Relaxed structures from a DFT study of interstitial H in amorphous InGaZnO4

They can include metastable forms and reference structures, such as a clean host or a free molecule. Learned potentials proposed many of the starting structures, and made any amorphous part.

A periodic cell (Ga24HIn24O96Zn24, charge -1), relaxed in r2SCAN:
169
Lattice="12.9211 0 0 0 12.9211 0 0 0 12.9211" pbc="T T T"
Zn 11.922 5.215 0.077
O 3.641 12.312 0.119
O 8.256 3.606 0.169
Ga 8.88 6.851 0.154
O 9.09 11.469 0.268
In 3.712 4.733 0.417
O 2.886 6.751 0.451
Ga 10.007 0.07 0.621
O 5.935 7.906 0.666
Ga 4.09 8.214 0.807
O 1.245 11.198 0.899
O 5.793 4.889 0.992
O 11.441 9.689 1.002
O 6.412 1.513 1.084
O 3.507 2.489 1.325
In 7.5 9.841 1.326
O 9.618 1.671 1.425
In 12.133 7.802 1.45
O 0.549 2.587 1.471
Ga 12.5 11.043 1.545
Ga 7.904 2.447 1.592
O 12.919 5.853 1.558
O 11.499 12.632 1.626
O 8.138 6.472 1.829
O 3.741 9.715 1.753
Ga 6.215 6.467 1.957
In 11.49 2.702 2.063
In 2.922 11.55 2.065
Ga 2.042 3.199 2.306
Zn 1.702 6.519 2.322
Zn 4.901 1.501 2.378
O 2.867 4.872 2.378
O 4.497 7.26 2.606
O 0.931 8.423 2.601
O 10.785 4.418 2.897
O 6.161 10.062 2.89
O 8.855 9.936 2.986
Zn 9.392 5.687 3.085
O 3.769 0.106 3.161
O 10.787 7.275 3.15
O 8.109 2.94 3.312
O 12.541 10.912 3.404
Zn 12.216 5.454 3.689
In 4.212 9.15 3.711
O 4.956 2.808 3.776
O 6.221 5.83 3.836
In 11.294 12.578 3.84
O 11.567 1.757 3.945
Zn 3.977 5.924 3.949
Ga 9.856 8.657 3.886
O 9.162 0.196 4.023
O 1.909 2.706 4.046
Ga 0.852 9.652 3.982
O 2.497 10.591 4.041
O 1.038 6.041 4.187
Zn 9.592 2.149 4.33
Ga 7.257 9.686 4.289
In 6.629 3.833 4.382
O 8.161 8.101 4.6
Ga 3.51 3.019 4.929
O 8.663 5.287 4.95
Ga 7.37 6.6 5.14
O 3.34 7.636 5.109
In 2.953 12.724 5.053
O 0.928 0.236 5.167
Ga 7.895 12.675 5.224
In 0.245 2.417 5.344
O 5.532 9.379 5.344
O 10.623 9.386 5.382
O 6.138 0.08 5.485
O 12.006 4.336 5.489
O 3.897 4.739 5.467
Ga 1.574 7.17 5.48
O 0.563 8.734 5.619
O 7.807 10.818 5.658
O 11.267 12.279 5.87
O 3.63 1.578 6.077
O 9.572 2.69 6.174
O 6.522 3.375 6.351
In 10.113 4.701 6.441
In 9.813 10.975 6.492
Zn 4.718 7.944 6.586
O 1.634 3.525 6.746
O 6.434 6.794 6.684
In 5.654 11.093 6.673
O 3.601 11.57 6.651
Ga 12.877 12.646 6.67
In 11.784 8.478 6.936
In 5.693 1.558 6.955
O 10.51 6.785 7.021
O 8.683 12.789 6.963
Zn 0.145 4.829 7.05
O 12.767 1.475 7.227
O 1.281 6.386 7.166
In 3.174 5.045 7.394
Ga 9.103 1.571 7.494
Zn 6.637 4.964 7.48
O 0.471 11.175 7.595
Zn 2.293 10.755 7.706
Zn 2.372 2.133 7.918
O 3.715 7.024 8.017
O 8.558 5.065 8.125
O 5.479 9.503 8.094
O 10.801 10.098 8.065
O 5.797 12.523 8.236
O 11.581 4.28 8.281
Ga 9.276 6.818 8.425
O 7.541 1.9 8.491
O 4.432 1.962 8.534
Zn 6.646 8.004 8.543
O 5.082 4.77 8.565
Zn 11.999 2.355 8.716
Zn 1.802 7.662 8.702
O 8.492 8.464 8.659
O 10.219 1.563 8.929
O 12.788 8.353 8.948
O 2.663 9.402 8.967
O 2.111 0.582 9.087
O 2.683 3.905 9.163
Zn 7.34 0.067 9.274
H 6.604 6.564 9.314
In 12.483 10.496 9.425
In 4.143 0.144 9.505
Zn 8.075 3.51 9.517
Zn 9.463 9.873 9.494
Ga 4.358 9.624 9.615
Ga 10.977 4.833 9.931
In 4.584 6.442 9.877
O 10.28 6.542 9.929
O 8.927 11.811 9.927
O 11.944 12.573 9.87
In 4.634 3.365 10.056
Ga 10.26 0.221 10.155
Ga 0.734 0.333 10.318
O 0.139 2.491 10.337
O 2.287 6.532 10.4
In 1.306 4.426 10.526
O 5.31 8.32 10.516
O 4.147 11.238 10.526
O 1.097 11.332 10.534
O 9.675 3.748 10.604
In 11.788 7.634 10.845
O 10.904 9.607 10.81
O 6.682 3.298 10.96
O 12.425 5.373 11.003
O 6.618 0.018 11.145
O 4.374 1.583 11.228
O 4.776 5.04 11.466
Zn 7.928 11.613 11.662
O 9.946 0.979 11.841
O 7.623 6.265 11.85
Zn 6.72 8.243 11.831
Ga 2.001 7.54 11.928
In 2.328 10.868 12.024
O 1.053 0.707 12.108
Zn 6.242 1.659 12.066
O 3.159 8.983 12.104
Zn 5.25 11.72 12.138
Ga 9.726 2.857 12.205
O 2.163 3.642 12.244
Ga 6.738 4.709 12.263
O 0.293 8.01 12.277
Zn 0.191 2.456 12.389
O 6.582 10.405 12.424
In 2.878 1.429 12.627
Zn 10.138 9.847 12.574
O 8.565 8.678 12.773
O 11.371 3.34 12.905
O 10.704 6.796 12.861

A periodic cell (Ga24HIn24O96Zn24, charge -1), relaxed in HSE06:
169
Lattice="12.9211 0 0 0 12.9211 0 0 0 12.9211" pbc="T T T"
O 11.317 3.394 0.025
Zn 11.877 5.263 0.129
O 3.586 12.326 0.091
O 8.224 3.562 0.151
Ga 8.859 6.874 0.172
O 9.109 11.479 0.254
In 3.703 4.747 0.403
O 2.868 6.754 0.467
Ga 10.025 0.07 0.617
O 5.929 7.899 0.684
Ga 4.094 8.2 0.836
O 1.234 11.282 0.897
O 5.77 4.899 0.967
O 11.441 9.717 1.014
O 6.404 1.504 1.08
O 3.46 2.432 1.293
In 7.476 9.856 1.339
O 9.615 1.659 1.426
O 0.532 2.593 1.406
In 12.12 7.839 1.478
Ga 7.901 2.423 1.591
O 12.89 5.897 1.599
Ga 12.501 11.059 1.562
O 11.5 12.641 1.641
O 8.13 6.446 1.832
O 3.708 9.709 1.763
Ga 6.217 6.452 1.963
In 11.495 2.692 2.055
In 2.912 11.551 2.075
Ga 2.025 3.175 2.268
O 2.848 4.846 2.343
Zn 1.692 6.523 2.314
Zn 4.875 1.499 2.355
O 4.5 7.255 2.622
O 0.909 8.452 2.61
O 10.795 4.403 2.889
O 6.138 10.054 2.895
O 8.819 9.941 2.987
Zn 9.413 5.687 3.094
O 10.763 7.303 3.15
O 3.781 0.078 3.163
O 8.084 2.923 3.312
O 12.541 10.936 3.417
O 4.915 2.816 3.75
Zn 12.239 5.437 3.682
In 4.199 9.158 3.719
O 6.236 5.801 3.836
In 11.292 12.593 3.846
O 11.581 1.755 3.938
Zn 3.957 5.918 3.948
Ga 9.819 8.665 3.887
O 9.176 0.197 4.048
O 1.889 2.703 4.016
Ga 0.836 9.661 3.997
O 2.485 10.589 4.041
O 1.062 6.061 4.184
Zn 9.591 2.163 4.333
Ga 7.231 9.687 4.296
In 6.592 3.804 4.363
O 8.129 8.099 4.585
Ga 3.479 3.026 4.918
O 8.698 5.29 4.963
In 2.966 12.735 5.045
Ga 7.392 6.575 5.137
O 3.333 7.655 5.106
O 0.95 0.237 5.177
Ga 7.903 12.669 5.237
In 0.255 2.415 5.335
O 5.515 9.4 5.345
O 10.6 9.382 5.381
O 6.153 0.082 5.508
O 12.026 4.316 5.461
O 3.881 4.737 5.462
Ga 1.574 7.181 5.485
O 0.539 8.732 5.63
O 7.812 10.816 5.656
O 11.297 12.275 5.872
O 3.636 1.581 6.057
O 9.594 2.68 6.185
O 6.512 3.352 6.327
In 10.134 4.689 6.46
In 9.832 10.986 6.476
Zn 4.722 7.931 6.572
O 3.61 11.569 6.62
O 1.661 3.516 6.722
O 6.44 6.791 6.668
In 5.654 11.104 6.673
Ga 12.901 12.641 6.672
In 11.738 8.438 6.924
In 5.678 1.56 6.954
Zn 0.156 4.817 7.033
O 10.486 6.77 7.039
O 8.705 12.778 6.959
O 12.866 1.468 7.249
O 1.303 6.374 7.158
In 3.174 5.033 7.396
Ga 9.121 1.559 7.501
Zn 6.626 4.949 7.463
Zn 2.301 10.734 7.657
O 0.491 11.215 7.663
Zn 2.365 2.117 7.917
O 3.732 7.005 8.009
O 10.77 10.071 8.048
O 8.523 5.034 8.135
O 5.543 9.52 8.09
O 11.557 4.293 8.202
O 5.796 12.536 8.237
O 7.582 1.898 8.506
O 4.41 1.954 8.53
O 5.058 4.744 8.539
Ga 9.356 6.696 8.538
Zn 6.702 7.993 8.479
Zn 12.015 2.367 8.661
Zn 1.82 7.674 8.686
O 8.538 8.325 8.814
O 10.289 1.476 8.892
O 12.781 8.332 8.914
O 2.721 9.397 8.906
O 2.122 0.544 9.121
O 2.646 3.9 9.172
Zn 7.351 0.072 9.274
H 6.557 6.543 9.298
In 12.448 10.399 9.408
In 4.175 0.154 9.527
Zn 8.119 3.538 9.529
Zn 9.451 9.843 9.498
Ga 4.398 9.633 9.588
In 4.64 6.454 9.848
O 8.931 11.8 9.946
O 11.961 12.483 9.888
In 4.612 3.374 10.045
Ga 11.249 4.63 10.034
O 10.425 6.359 9.953
Ga 10.288 0.187 10.164
Ga 0.799 0.021 10.281
O 12.666 3.125 10.348
O 2.325 6.6 10.408
O 5.324 8.336 10.508
O 4.14 11.237 10.513
O 9.73 3.708 10.594
In 1.381 4.606 10.566
O 1.08 11.137 10.606
O 10.896 9.56 10.81
O 6.661 3.32 10.943
In 11.784 7.601 10.883
O 6.601 0.035 11.139
O 12.538 5.56 11.149
O 4.353 1.596 11.222
O 4.748 5.051 11.44
Zn 7.911 11.641 11.684
O 9.997 0.972 11.84
Zn 6.703 8.248 11.845
O 0.984 0.886 11.878
O 7.62 6.266 11.864
Ga 1.988 7.566 11.953
Zn 6.231 1.685 12.059
O 3.202 8.957 12.132
In 2.358 10.795 12.089
Zn 5.228 11.744 12.131
Ga 9.717 2.855 12.197
O 2.178 3.664 12.221
Zn 0.123 2.587 12.287
Ga 6.733 4.71 12.254
O 0.308 8.114 12.283
O 6.563 10.448 12.468
In 2.813 1.448 12.569
Zn 10.136 9.834 12.583
O 8.534 8.696 12.794
O 10.682 6.856 12.905

A periodic cell (Ga24HIn24O96Zn24, charge -1), relaxed in r2SCAN:
169
Lattice="12.9211 0 0 0 12.9211 0 0 0 12.9211" pbc="T T T"
O 8.6 8.683 0.048
O 9.061 11.489 0.138
O 3.53 12.278 0.107
Ga 8.871 6.837 0.157
O 8.363 3.606 0.288
Ga 9.993 0.08 0.54
In 3.726 4.7 0.474
O 2.85 6.737 0.472
O 5.83 7.671 0.456
Ga 4.106 8.194 0.801
O 1.168 11.121 0.911
O 11.314 9.616 1.024
O 5.829 4.787 1.11
O 6.456 1.416 1.163
In 12.156 7.734 1.327
O 3.462 2.43 1.35
In 7.756 10.05 1.421
O 9.654 1.583 1.533
O 0.506 2.547 1.493
O 0.054 5.805 1.455
Ga 12.418 10.938 1.522
Ga 7.951 2.387 1.625
O 11.445 12.52 1.623
O 3.842 9.713 1.792
Ga 6.235 6.467 1.904
O 8.151 6.512 1.857
In 11.434 2.8 2.035
In 2.877 11.487 2.052
Ga 1.999 3.172 2.317
Zn 1.726 6.508 2.268
Zn 4.888 1.418 2.373
O 2.859 4.826 2.393
O 0.943 8.414 2.5
O 4.5 7.242 2.595
O 10.825 4.56 2.873
O 6.361 9.744 2.905
Zn 9.508 5.945 3.119
O 10.882 7.529 3.099
O 3.765 0.018 3.17
O 9.023 10.189 3.157
O 8.091 2.947 3.329
O 12.142 10.542 3.412
Ga 10.554 9.259 3.611
Zn 12.318 5.412 3.69
In 4.29 9.092 3.73
In 11.07 12.617 3.734
O 4.922 2.742 3.752
O 6.233 5.844 3.807
O 11.497 1.777 3.906
Ga 0.812 9.565 3.929
O 9.037 0.269 4.038
Zn 3.99 5.94 3.97
O 2.383 10.571 4.003
O 1.857 2.742 4.088
O 1.098 6.07 4.161
In 6.563 3.832 4.306
Zn 9.545 2.209 4.374
Ga 7.38 9.722 4.381
Ga 3.507 2.961 4.902
O 8.746 5.349 4.891
O 8.232 8.138 4.852
O 0.902 0.176 5.053
Ga 7.377 6.539 5.131
In 2.928 12.626 5.058
O 3.373 7.64 5.152
In 0.172 2.382 5.3
H 9.09 8.332 5.332
Ga 7.845 12.743 5.304
O 3.863 4.686 5.439
O 5.557 9.429 5.359
O 6.074 0.085 5.507
O 12.054 4.329 5.474
Ga 1.589 7.219 5.464
O 0.443 8.682 5.548
O 10.44 9.33 5.479
O 11.255 12.196 5.732
O 7.801 10.881 5.756
O 3.578 1.54 6.083
O 9.585 2.76 6.193
O 6.436 3.361 6.288
In 10.114 4.773 6.453
Ga 12.854 12.586 6.549
O 6.337 6.638 6.58
In 9.782 11.064 6.575
Zn 4.866 7.957 6.712
In 5.587 11.107 6.713
O 3.537 11.566 6.72
O 8.71 0.007 6.977
In 5.69 1.556 7
O 1.622 3.51 6.987
O 10.37 6.858 7.012
In 11.719 8.447 6.972
O 12.784 1.413 7.147
Zn 0.133 4.854 7.053
O 1.281 6.427 7.149
In 3.062 5.084 7.294
Zn 6.649 4.925 7.404
Ga 9.072 1.73 7.571
O 0.396 11.168 7.575
Zn 2.456 1.934 7.791
O 3.837 6.877 8.034
O 8.606 5.04 8.063
O 5.606 9.476 8.085
O 10.62 10.044 8.138
Zn 2.25 11.073 8.081
O 11.58 4.314 8.231
O 5.838 12.573 8.24
Ga 8.984 6.909 8.387
O 7.498 1.996 8.543
O 4.401 2.005 8.573
Zn 12.084 2.41 8.621
Zn 1.818 7.716 8.694
O 10.301 1.692 8.909
Zn 7.102 8.417 8.903
O 12.787 8.401 8.898
O 2.764 9.385 8.865
O 2.222 0.382 8.993
O 5.964 4.837 9.172
Zn 7.405 0.131 9.287
O 3.119 4.354 9.283
In 12.401 10.538 9.41
In 4.3 0.124 9.625
Zn 7.844 3.785 9.574
Ga 4.439 9.512 9.582
Zn 9.4 9.982 9.628
Ga 10.875 4.925 9.82
O 10.243 6.653 9.794
O 8.995 12.042 9.888
O 11.982 12.633 9.868
In 4.479 6.266 9.955
Ga 10.315 0.366 10.148
In 4.836 3.321 10.136
Ga 0.791 0.363 10.234
O 0.364 2.48 10.157
O 5.415 8.098 10.336
In 1.4 4.436 10.436
O 2.217 6.607 10.409
O 7.726 9.611 10.374
O 1.154 11.304 10.405
O 4.178 11.127 10.531
O 9.595 3.851 10.556
In 11.785 7.627 10.768
O 10.983 9.638 10.811
O 12.426 5.355 10.863
O 6.49 12.814 11.098
O 6.737 3.135 11.216
O 4.362 1.551 11.274
Zn 7.769 11.322 11.455
O 4.778 4.952 11.604
Zn 6.767 8.482 11.844
O 10.014 1.087 11.85
O 7.705 6.133 11.858
O 1.017 0.707 12.045
Ga 1.975 7.548 11.967
In 2.278 10.835 11.982
Ga 9.72 2.958 12.13
O 3.165 8.975 12.12
Zn 6.268 1.48 12.158
O 2.089 3.629 12.235
O 0.263 8.059 12.236
Zn 5.176 11.64 12.227
Zn 0.225 2.499 12.354
Ga 6.78 4.649 12.391
Zn 10.106 9.818 12.495
In 2.832 1.419 12.629
O 6.48 10.429 12.743
O 11.399 3.347 12.843
O 10.709 6.767 12.79
Zn 11.973 5.217 12.862

A periodic cell (Ga24HIn24O96Zn24, charge -1), relaxed in HSE06:
169
Lattice="12.9211 0 0 0 12.9211 0 0 0 12.9211" pbc="T T T"
O 8.591 8.694 0.061
O 9.071 11.492 0.149
O 3.526 12.262 0.107
Ga 8.86 6.849 0.157
O 8.351 3.569 0.277
Ga 10.004 0.08 0.546
In 3.713 4.711 0.458
O 2.856 6.745 0.477
O 5.821 7.671 0.456
Ga 4.105 8.193 0.813
O 1.175 11.135 0.937
O 11.35 9.622 0.995
O 5.809 4.793 1.083
O 6.458 1.416 1.167
O 3.445 2.399 1.344
In 12.154 7.743 1.326
In 7.756 10.063 1.424
O 9.663 1.579 1.54
O 0.495 2.562 1.498
O 0.038 5.823 1.454
Ga 12.425 10.94 1.538
Ga 7.957 2.371 1.632
O 11.442 12.512 1.64
O 3.835 9.693 1.822
Ga 6.234 6.456 1.894
O 8.144 6.503 1.851
In 11.436 2.808 2.038
In 2.889 11.47 2.059
Ga 2.002 3.16 2.308
Zn 1.711 6.498 2.264
Zn 4.881 1.418 2.371
O 2.853 4.816 2.37
O 0.931 8.411 2.505
O 4.528 7.238 2.613
O 10.834 4.557 2.871
O 6.37 9.779 2.905
Zn 9.517 5.947 3.111
O 10.88 7.542 3.085
O 9.026 10.182 3.153
O 3.778 12.917 3.167
O 8.08 2.945 3.332
O 12.136 10.528 3.412
Ga 10.556 9.26 3.617
Zn 12.319 5.418 3.699
In 4.309 9.087 3.74
In 11.061 12.639 3.73
O 4.898 2.745 3.752
O 6.249 5.806 3.802
O 11.502 1.784 3.904
Ga 0.809 9.562 3.928
O 9.045 0.279 4.046
Zn 4 5.936 3.978
O 2.365 10.578 4
O 1.851 2.745 4.083
O 1.105 6.079 4.166
In 6.544 3.803 4.305
Zn 9.549 2.227 4.382
Ga 7.389 9.729 4.376
O 8.22 8.137 4.844
Ga 3.492 2.965 4.91
O 8.782 5.371 4.898
In 2.934 12.659 5.038
O 0.928 0.205 5.087
Ga 7.388 6.524 5.113
O 3.378 7.653 5.157
In 0.172 2.395 5.301
H 9.075 8.324 5.318
Ga 7.87 12.742 5.317
O 3.84 4.687 5.449
O 5.569 9.445 5.353
O 6.107 0.091 5.541
O 12.046 4.332 5.475
Ga 1.598 7.222 5.466
O 10.437 9.311 5.483
O 0.453 8.685 5.561
O 11.284 12.155 5.697
O 7.823 10.883 5.751
O 3.589 1.545 6.085
O 9.564 2.77 6.204
O 6.42 3.364 6.281
In 10.113 4.773 6.466
Ga 12.849 12.608 6.549
O 6.348 6.631 6.557
In 9.806 11.054 6.557
Zn 4.882 7.943 6.714
In 5.608 11.114 6.709
O 3.56 11.55 6.651
In 5.702 1.563 7.011
O 1.613 3.504 6.964
O 10.394 6.85 7.03
In 11.712 8.447 6.977
O 8.76 12.916 6.968
O 12.701 1.428 7.119
Zn 0.128 4.851 7.05
O 1.292 6.419 7.146
In 3.051 5.075 7.302
Zn 6.652 4.929 7.404
Ga 9.088 1.715 7.575
O 0.402 11.188 7.575
Zn 2.478 1.975 7.815
Zn 2.249 10.862 7.834
O 3.854 6.842 8.038
O 8.606 5.042 8.066
O 5.597 9.483 8.074
O 10.635 10.058 8.129
O 11.579 4.322 8.237
O 5.809 12.567 8.25
Ga 8.998 6.906 8.393
O 7.505 1.98 8.527
O 4.423 2.008 8.574
Zn 12.081 2.413 8.637
Zn 1.805 7.673 8.716
O 2.768 9.341 8.837
O 10.292 1.699 8.93
Zn 7.105 8.438 8.914
O 12.785 8.411 8.893
O 2.205 0.47 9.042
O 5.946 4.827 9.165
Zn 7.375 0.134 9.31
O 3.079 4.315 9.27
In 12.418 10.542 9.411
In 4.243 0.122 9.599
Zn 7.848 3.777 9.574
Ga 4.434 9.521 9.568
Zn 9.415 10.014 9.632
Ga 10.885 4.926 9.829
O 10.256 6.652 9.801
O 8.993 12.059 9.895
O 11.983 12.636 9.85
In 4.497 6.268 9.953
In 4.818 3.324 10.136
Ga 10.32 0.367 10.154
O 0.33 2.519 10.191
Ga 0.788 0.34 10.255
O 5.397 8.112 10.334
O 2.235 6.598 10.42
O 7.737 9.627 10.377
In 1.397 4.429 10.456
O 4.166 11.13 10.507
O 1.118 11.304 10.465
O 9.602 3.855 10.564
In 11.782 7.637 10.765
O 10.991 9.642 10.806
O 12.433 5.365 10.866
O 6.507 12.816 11.125
O 6.716 3.144 11.209
O 4.356 1.538 11.259
Zn 7.779 11.33 11.473
O 4.749 4.952 11.585
O 10.038 1.084 11.86
O 7.709 6.116 11.868
Zn 6.746 8.523 11.855
Ga 1.98 7.548 11.97
In 2.266 10.837 12.007
O 1.021 0.722 12.051
Ga 9.729 2.955 12.131
O 3.145 8.987 12.144
Zn 6.261 1.491 12.159
O 2.1 3.633 12.243
O 0.263 8.031 12.224
Zn 5.174 11.642 12.192
Zn 0.22 2.505 12.358
Ga 6.787 4.638 12.391
Zn 10.11 9.81 12.5
In 2.838 1.409 12.616
O 10.696 6.787 12.795
O 6.477 10.44 12.757
O 11.39 3.361 12.857
Zn 11.953 5.237 12.861

A periodic cell (Ga24HIn24O96Zn24, charge -1), relaxed in r2SCAN:
169
Lattice="12.9211 0 0 0 12.9211 0 0 0 12.9211" pbc="T T T"
Zn 11.934 5.268 0.005
O 8.544 8.759 0.12
O 9.03 11.53 0.148
O 3.536 12.334 0.075
O 8.311 3.611 0.283
Ga 8.896 6.975 0.312
O 5.854 7.617 0.393
Ga 10.003 0.103 0.519
In 3.697 4.718 0.455
O 2.826 6.75 0.487
Ga 4.126 8.173 0.769
O 1.228 11.15 0.839
O 11.377 9.705 1.041
O 6.445 1.424 1.144
O 5.807 4.774 1.101
O 3.466 2.472 1.32
O 0.548 2.582 1.412
In 12.117 7.827 1.449
O 9.633 1.609 1.489
O 12.903 5.874 1.527
In 7.699 10.208 1.477
Ga 12.487 11.044 1.511
Ga 7.936 2.381 1.633
O 11.466 12.609 1.56
O 3.782 9.694 1.715
Ga 6.197 6.439 1.918
O 8.105 6.413 1.855
In 11.486 2.678 2.008
In 2.899 11.512 2.023
Ga 2.006 3.194 2.31
Zn 1.688 6.524 2.309
Zn 4.88 1.46 2.351
O 2.854 4.862 2.4
O 4.548 7.286 2.573
O 0.913 8.441 2.598
O 10.818 4.402 2.878
O 6.221 10.076 2.93
O 3.733 0.079 3.128
Zn 9.427 5.672 3.086
O 10.734 7.33 3.12
O 8.963 10.158 3.16
O 8.107 2.916 3.341
O 12.543 10.956 3.376
Zn 12.249 5.406 3.669
In 4.237 9.15 3.7
O 4.951 2.753 3.756
O 6.191 5.796 3.795
In 11.163 12.531 3.774
O 11.554 1.715 3.905
Ga 9.869 8.72 3.919
O 9.098 0.211 4.035
Zn 4.015 5.957 3.961
Ga 0.824 9.678 3.97
O 2.498 10.578 4.011
O 1.863 2.743 4.074
O 1.028 6.068 4.185
Zn 9.606 2.155 4.343
In 6.609 3.819 4.356
Ga 7.238 9.72 4.386
O 8.15 8.126 4.532
Ga 3.52 2.974 4.886
O 8.669 5.291 4.899
In 2.958 12.662 5.029
Ga 7.374 6.596 5.056
O 3.366 7.627 5.103
O 0.955 0.227 5.174
In 0.185 2.388 5.322
Ga 7.866 12.713 5.278
O 3.85 4.698 5.428
Ga 1.578 7.242 5.436
O 5.518 9.405 5.361
O 10.614 9.434 5.433
O 6.098 0.089 5.501
O 12.023 4.319 5.48
O 0.528 8.765 5.603
O 7.781 10.851 5.765
O 11.251 12.291 5.831
O 3.582 1.558 6.077
O 9.564 2.739 6.163
O 6.396 3.389 6.33
In 10.088 4.758 6.452
O 6.383 6.691 6.546
In 9.796 11.04 6.541
Ga 12.86 12.63 6.632
Zn 4.867 7.948 6.681
In 5.626 11.114 6.71
O 3.571 11.568 6.676
In 11.727 8.459 6.947
In 5.679 1.56 6.99
O 1.605 3.542 6.982
Zn 0.108 4.885 7.036
O 10.389 6.855 7.017
O 8.694 12.893 6.98
O 1.275 6.447 7.141
O 12.81 1.463 7.219
In 3.054 5.095 7.277
Zn 6.638 4.988 7.391
Ga 9.094 1.689 7.539
O 0.402 11.162 7.603
Zn 2.403 1.951 7.781
Zn 2.248 10.806 7.777
O 8.597 5.055 8.048
O 3.867 6.874 8.009
O 5.601 9.496 8.086
O 10.604 10.032 8.142
O 11.548 4.37 8.232
O 5.805 12.586 8.24
Ga 8.987 6.936 8.348
O 7.51 1.974 8.509
O 4.372 2.02 8.553
Zn 12.086 2.467 8.665
Zn 1.766 7.687 8.701
O 2.755 9.331 8.844
O 10.283 1.746 8.923
Zn 7.098 8.439 8.901
O 12.75 8.38 8.916
O 2.174 0.471 9.056
O 5.997 4.848 9.179
Zn 7.391 0.118 9.262
O 3.142 4.418 9.287
In 12.376 10.496 9.414
Zn 7.845 3.716 9.486
In 4.229 0.133 9.584
Ga 4.426 9.511 9.571
Zn 9.384 9.996 9.631
Ga 10.881 4.961 9.835
O 11.971 12.626 9.817
In 4.487 6.273 9.935
O 10.135 6.664 9.867
O 8.998 12.059 9.88
Ga 10.316 0.386 10.127
In 4.822 3.329 10.109
O 0.252 2.776 10.22
Ga 0.801 0.17 10.262
O 5.43 8.108 10.323
In 1.392 4.549 10.438
O 2.203 6.631 10.416
O 7.707 9.645 10.391
O 4.159 11.131 10.511
O 1.091 11.219 10.492
O 9.528 3.966 10.606
In 11.737 7.648 10.824
O 10.936 9.65 10.846
O 12.374 5.475 10.914
O 6.505 12.828 11.084
O 6.738 3.111 11.177
H 8.467 5.794 11.187
O 4.352 1.56 11.254
Zn 7.79 11.367 11.458
O 4.838 4.974 11.606
O 10.016 1.117 11.824
O 7.835 6.063 11.88
Zn 6.685 8.668 11.869
O 0.974 0.783 11.982
Ga 1.942 7.564 11.985
O 3.214 8.926 12.045
In 2.348 10.793 11.986
Zn 6.24 1.478 12.145
Ga 9.702 2.977 12.139
O 2.137 3.697 12.204
Zn 5.175 11.727 12.185
Zn 0.181 2.579 12.25
O 0.245 8.077 12.283
Ga 6.723 4.551 12.405
In 2.793 1.47 12.597
Zn 10.112 9.861 12.571
O 10.679 6.844 12.85
O 6.445 10.492 12.758
O 11.364 3.397 12.856
